Relaxed crystal structures

CuWO4 (P-1), relaxed in HSE06:
{"group": "P-1", "cell": {"a": 4.796, "b": 5.947, "c": 4.875, "alpha": 92.54, "beta": 93.82, "gamma": 80.41}, "sites": [["Cu", "2i", 0.4926, 0.6554, 0.247], ["W", "2i", 0.023, 0.1692, 0.2572], ["O", "2i", 0.2456, 0.3421, 0.4321], ["O", "2i", 0.2105, 0.8776, 0.43], ["O", "2i", 0.7333, 0.3782, 0.1005], ["O", "2i", 0.7883, 0.915, 0.0462]]}

CuGa2O4 (P4122), relaxed in HSE06:
{"group": "P4_122", "cell": {"a": 5.75, "c": 8.668}, "sites": [["Cu", "4a", 0, 0.2417, 0], ["Ga", "4b", 0.5, 0.2422, 0], ["Ga", "4c", 0.2545, 0.2545, 0.375], ["O", "8d", 0.9843, 0.257, 0.2609], ["O", "8d", 0.5162, 0.2572, 0.2402]]}

Cu2In2O5 (Pna21), relaxed in HSE06:
{"group": "Pna2_1", "cell": {"a": 10.572, "b": 3.297, "c": 12.294}, "sites": [["In", "4a", 0.212, 0.2167, 0], ["In", "4a", 0.0379, 0.2148, 0.3296], ["Cu", "4a", 0.991, 0.6671, 0.1114], ["Cu", "4a", 0.2593, 0.6579, 0.2178], ["O", "4a", 0.1717, 0.714, 0.3585], ["O", "4a", 0.3205, 0.7106, 0.0676], ["O", "4a", 0.1244, 0.3094, 0.1643], ["O", "4a", 0.4296, 0.7828, 0.2616], ["O", "4a", 0.4219, 0.2294, 0.4707]]}

CuZnTiO4 (P4122), relaxed in HSE06:
{"group": "P4_122", "cell": {"a": 5.85, "c": 8.795}, "sites": [["Cu", "4a", 0, 0.252, 0], ["Ti", "4b", 0.5, 0.2354, 0], ["Zn", "4c", 0.253, 0.253, 0.375], ["O", "8d", 0.9677, 0.2585, 0.2601], ["O", "8d", 0.5161, 0.2589, 0.229]]}

CuTa2O6 (P21/c), relaxed in HSE06:
{"group": "P2_1/n", "cell": {"a": 4.726, "b": 4.744, "c": 9.183, "beta": 91.71}, "sites": [["Cu", "2a", 0, 0, 0], ["Ta", "4e", 0.0012, 0.0278, 0.3322], ["O", "4e", 0.3123, 0.3103, 0.0014], ["O", "4e", 0.3041, 0.3214, 0.3299], ["O", "4e", 0.7075, 0.7354, 0.3139]]}

CuZnGeO4 (P4122), relaxed in r2SCANh:
{"group": "P4_122", "cell": {"a": 5.772, "c": 8.614}, "sites": [["Cu", "4a", 0, 0.2481, 0], ["Ge", "4b", 0.5, 0.2461, 0], ["Zn", "4c", 0.2507, 0.2507, 0.375], ["O", "8d", 0.9636, 0.2648, 0.2606], ["O", "8d", 0.5207, 0.2662, 0.2287]]}

CuZnGeO4 (P4122), relaxed in HSE06:
{"group": "P4_122", "cell": {"a": 5.791, "c": 8.657}, "sites": [["Cu", "4a", 0, 0.2488, 0], ["Ge", "4b", 0.5, 0.2467, 0], ["Zn", "4c", 0.2503, 0.2503, 0.375], ["O", "8d", 0.9626, 0.2649, 0.2604], ["O", "8d", 0.5208, 0.2664, 0.2283]]}

CuCdGeO4 (P4122), relaxed in r2SCANh:
{"group": "P4_122", "cell": {"a": 5.928, "c": 9.06}, "sites": [["Cu", "4a", 0, 0.266, 0], ["Ge", "4b", 0.5, 0.259, 0], ["Cd", "4c", 0.2402, 0.2402, 0.375], ["O", "8d", 0.9377, 0.2636, 0.2526], ["O", "8d", 0.5167, 0.2701, 0.2189]]}

CuCdGeO4 (P4122), relaxed in HSE06:
{"group": "P4_122", "cell": {"a": 5.947, "c": 9.083}, "sites": [["Cu", "4a", 0, 0.2644, 0], ["Ge", "4b", 0.5, 0.2583, 0], ["Cd", "4c", 0.2416, 0.2416, 0.375], ["O", "8d", 0.9384, 0.2641, 0.2533], ["O", "8d", 0.518, 0.2699, 0.2192]]}

CuCdGeO4 (Pnma), relaxed in HSE06:
{"group": "Pbnm", "cell": {"a": 5.02, "b": 11.868, "c": 6.062}, "sites": [["Cu", "4a", 0, 0, 0], ["Cd", "4c", 1.062, 0.2817, 0.25], ["Ge", "4c", 0.4474, 0.0902, 0.25], ["O", "4c", 0.7918, 0.0673, 0.25], ["O", "4c", 0.2526, 0.4635, 0.25], ["O", "8d", 0.3161, 0.164, 0.0266]]}

CuCdGeO4 (Imma), relaxed in HSE06:
{"group": "Imma", "cell": {"a": 5.839, "b": 5.816, "c": 9.422}, "sites": [["Cu", "4c", 0.25, 0.25, 0.25], ["Ge", "4a", 0, 0, 0], ["Cd", "4e", 0, 0.25, 0.6487], ["O", "8h", 0, 0.0304, 0.2021], ["O", "8i", 0.213, 0.25, 0.9947]]}

CuCdGeO4 (P21/c), relaxed in HSE06:
{"group": "P2_1/c", "cell": {"a": 4.909, "b": 11.438, "c": 7.971, "beta": 127.75}, "sites": [["Cu", "2a", 0, 0, 0], ["Cu", "2d", 0.5, 0, 0.5], ["Cd", "4e", 0.2425, 0.2189, 0.7429], ["Ge", "4e", 0.2053, 0.5869, 0.2462], ["O", "4e", 0.0317, 0.544, 0.8301], ["O", "4e", 0.0834, 0.1976, 0.4205], ["O", "4e", 0.2955, 0.6159, 0.4932], ["O", "4e", 0.4252, 0.0813, 0.2444]]}

CuZnGeO4 (C2221), relaxed in HSE06:
{"group": "C222_1", "cell": {"a": 8.178, "b": 8.726, "c": 8.111}, "sites": [["Cu", "8c", 0.1241, 0.1263, 0.1224], ["Zn", "4a", 0.7601, 0, 0], ["Zn", "4b", 0, 0.742, 0.25], ["Ge", "8c", 0.1272, 0.3749, 0.3736], ["O", "8c", 0.1062, 0.3877, 0.1438], ["O", "8c", 0.1126, 0.157, 0.3733], ["O", "8c", 0.1327, 0.3967, 0.6065], ["O", "8c", 0.1481, 0.1279, 0.8767]]}

CuZnGeO4 (Imma), relaxed in HSE06:
{"group": "Imma", "cell": {"a": 5.693, "b": 5.747, "c": 8.864}, "sites": [["Cu", "4c", 0.25, 0.25, 0.25], ["Ge", "4a", 0, 0, 0], ["Zn", "4e", 0, 0.25, 0.6485], ["O", "8h", 0, 0.0208, 0.2134], ["O", "8i", 0.2225, 0.25, 0.9899]]}

CuZnGeO4 (P21/c), relaxed in HSE06:
{"group": "P2_1/c", "cell": {"a": 4.88, "b": 10.677, "c": 7.602, "beta": 127.86}, "sites": [["Cu", "2a", 0, 0, 0], ["Cu", "2d", 0.5, 0, 0.5], ["Zn", "4e", 0.246, 0.2153, 0.7486], ["Ge", "4e", 0.2044, 0.5957, 0.2428], ["O", "4e", 0.0194, 0.5484, 0.8242], ["O", "4e", 0.1206, 0.2042, 0.4372], ["O", "4e", 0.3074, 0.627, 0.5052], ["O", "4e", 0.4235, 0.0934, 0.2467]]}
